Relaxed structures: P63/mmc La(0001) on Fm-3m NbN(100)

5 cells of La(0001) on 6 of NbN(100), with [1-100] along [011]; the film is strained by −0.4% and −4.1% in the plane and +2.9% along its normal. The learned potential PET-MAD placed the film on the substrate, for up to three pairs of terminations. DFT then relaxed up to 6 Å on each side of the interface, with the rest of the substrate held and the rest of the film rigid, and the same atoms of each slab alone.

The interface (20 La, 36 N and 36 Nb atoms), relaxed in r2SCAN+rVV10:
92
Lattice="-6.2286 0 0 -3.1143 -9.3429 0 0 0 35.84" pbc="T T F"
N -9.335 -9.341 6.585
N -6.221 -9.341 6.585
N -6.221 -6.227 6.585
N -3.106 -6.227 6.585
N -6.221 -3.113 6.585
N -3.106 -3.113 6.585
Nb -7.78 -7.785 6.86
Nb -4.666 -7.785 6.86
Nb -7.78 -4.671 6.86
Nb -4.666 -4.671 6.86
Nb -4.666 -1.557 6.86
Nb -1.551 -1.557 6.86
Nb -6.228 -9.342 8.782
Nb -3.114 -9.342 8.782
Nb -6.228 -6.227 8.782
Nb -3.114 -6.227 8.782
Nb -6.228 -3.113 8.782
Nb -3.114 -3.113 8.782
N -7.785 -7.784 8.97
N -4.67 -7.784 8.97
N -4.67 -4.67 8.97
N -1.556 -4.67 8.97
N -4.67 -1.555 8.97
N -1.556 -1.555 8.97
Nb -7.786 -7.786 11.136
Nb -4.671 -7.786 11.136
N -6.229 -6.229 11.136
N -3.114 -6.229 11.136
Nb -4.671 -4.671 11.136
Nb -1.557 -4.671 11.136
N -6.229 -3.114 11.136
N -3.114 -3.114 11.136
Nb -4.671 -1.557 11.136
Nb -1.557 -1.557 11.136
N -3.114 0 11.136
N 0 0 11.136
Nb -6.055 -6.283 13.257
Nb -3.285 -6.251 13.259
N -7.771 -4.84 13.348
N -4.684 -4.548 13.345
Nb -6.399 -3.119 13.261
Nb -2.943 -3.138 13.26
Nb -6.064 -0.047 13.253
Nb -3.266 -0.019 13.259
N -4.648 -7.96 13.389
N -7.799 -7.685 13.383
N -4.654 -1.713 13.398
N -1.567 -1.448 13.428
N -6.208 -9.301 15.505
N -6.269 -6.253 15.466
N -3.059 -6.197 15.461
N -3.143 -3.168 15.475
N -6.188 -3.126 15.474
N -0.021 -0.003 15.507
Nb -4.642 -7.721 15.622
Nb -7.756 -4.655 15.559
Nb -4.688 -4.748 15.566
Nb -4.655 -1.564 15.647
Nb -7.814 -7.791 15.653
Nb -1.571 -1.566 15.655
Nb -6.253 -6.302 17.623
Nb -3.132 -6.283 17.614
Nb -6.31 -3.052 17.619
Nb -3.02 -3.028 17.62
N -4.669 -4.622 17.741
Nb -6.244 -0.065 17.66
Nb -3.084 -0.106 17.655
N -7.788 -4.71 17.81
N -7.778 -7.881 17.921
N -4.681 -7.818 17.897
N -4.673 -1.608 18.017
N -1.537 -1.539 18.063
La -4.628 -3.84 20.218
La -7.726 -8.691 20.387
La -4.632 -7.507 20.423
La -7.757 -4.994 20.351
La -1.498 -1.572 20.575
La -2.862 -6.987 23.51
La -5.963 -5.394 23.489
La -2.943 -3.362 23.538
La -5.994 -9.013 23.632
La -5.901 -1.564 23.571
La -3.455 -9.081 26.641
La -6.569 -7.212 26.641
La -3.455 -5.344 26.641
La -6.569 -3.475 26.641
La -3.455 -1.607 26.641
La -5.479 -9.074 29.462
La -8.593 -7.205 29.462
La -5.479 -5.337 29.462
La -2.364 -3.468 29.462
La -5.479 -1.6 29.462

The slab of Fm-3m NbN(100) alone (36 N and 36 Nb atoms), relaxed in r2SCAN+rVV10:
72
Lattice="-6.2286 0 0 -3.1143 -9.3429 0 0 0 25.6" pbc="T T F"
N -9.335 -9.341 7.157
N -6.221 -9.341 7.157
N -6.221 -6.227 7.157
N -3.106 -6.227 7.157
N -6.221 -3.113 7.157
N -3.106 -3.113 7.157
Nb -7.78 -7.785 7.432
Nb -4.666 -7.785 7.432
Nb -7.78 -4.671 7.432
Nb -4.666 -4.671 7.432
Nb -4.666 -1.557 7.432
Nb -1.551 -1.557 7.432
Nb -6.228 -9.342 9.354
Nb -3.114 -9.342 9.354
Nb -6.228 -6.227 9.354
Nb -3.114 -6.227 9.354
Nb -6.228 -3.113 9.354
Nb -3.114 -3.113 9.354
N -7.785 -7.784 9.542
N -4.67 -7.784 9.542
N -4.67 -4.67 9.542
N -1.556 -4.67 9.542
N -4.67 -1.555 9.542
N -1.556 -1.555 9.542
Nb -7.786 -7.786 11.708
Nb -4.671 -7.786 11.708
N -6.229 -6.229 11.708
N -3.114 -6.229 11.708
Nb -4.671 -4.671 11.708
Nb -1.557 -4.671 11.708
N -6.229 -3.114 11.708
N -3.114 -3.114 11.708
Nb -4.671 -1.557 11.708
Nb -1.557 -1.557 11.708
N -3.114 0 11.708
N 0 0 11.708
Nb -6.058 -6.259 13.839
Nb -3.26 -6.262 13.841
Nb -6.374 -3.148 13.841
Nb -2.944 -3.144 13.839
Nb -6.058 -0.03 13.839
Nb -3.26 -0.034 13.841
N -4.656 -7.958 13.936
N -7.776 -7.674 13.935
N -7.77 -4.844 13.936
N -4.662 -4.56 13.935
N -4.656 -1.73 13.936
N -1.548 -1.446 13.935
N -3.107 -9.215 16.06
Nb -7.636 -7.795 16.145
Nb -4.801 -7.808 16.14
N -3.103 -6.389 16.062
N -6.221 -6.1 16.06
Nb -4.522 -4.681 16.145
Nb -1.687 -4.693 16.14
N -6.217 -3.275 16.062
N -3.107 -2.986 16.06
Nb -4.801 -1.579 16.14
Nb -1.408 -1.567 16.145
N -3.103 -0.161 16.062
Nb -6.207 -6.284 18.129
Nb -3.11 -6.237 18.131
Nb -3.093 -3.17 18.13
Nb -6.224 -3.123 18.131
Nb -6.207 -0.056 18.129
Nb -3.11 -0.009 18.131
N -7.785 -7.805 18.455
N -4.642 -7.825 18.45
N -7.757 -4.711 18.45
N -4.671 -4.691 18.455
N -4.642 -1.597 18.451
N -1.557 -1.577 18.455

The strained slab of P63/mmc La(0001) alone (20 La atoms), relaxed in r2SCAN+rVV10:
20
Lattice="-6.2286 0 0 -3.1143 -9.3429 0 0 0 22.4" pbc="T T F"
La -4.722 -3.516 6.843
La -7.826 -9.151 6.853
La -4.702 -7.245 6.852
La -7.814 -5.43 6.856
La -1.563 -1.656 6.856
La -5.715 -9.102 9.623
La -5.717 -5.368 9.649
La -2.611 -3.496 9.62
La -2.604 -7.227 9.661
La -5.713 -1.624 9.657
La -3.648 -9.126 12.739
La -6.762 -7.257 12.739
La -3.648 -5.389 12.739
La -6.762 -3.52 12.739
La -3.648 -1.651 12.739
La -5.671 -9.119 15.56
La -2.557 -7.25 15.56
La -5.671 -5.382 15.56
La -2.557 -3.513 15.56
La -5.671 -1.645 15.56
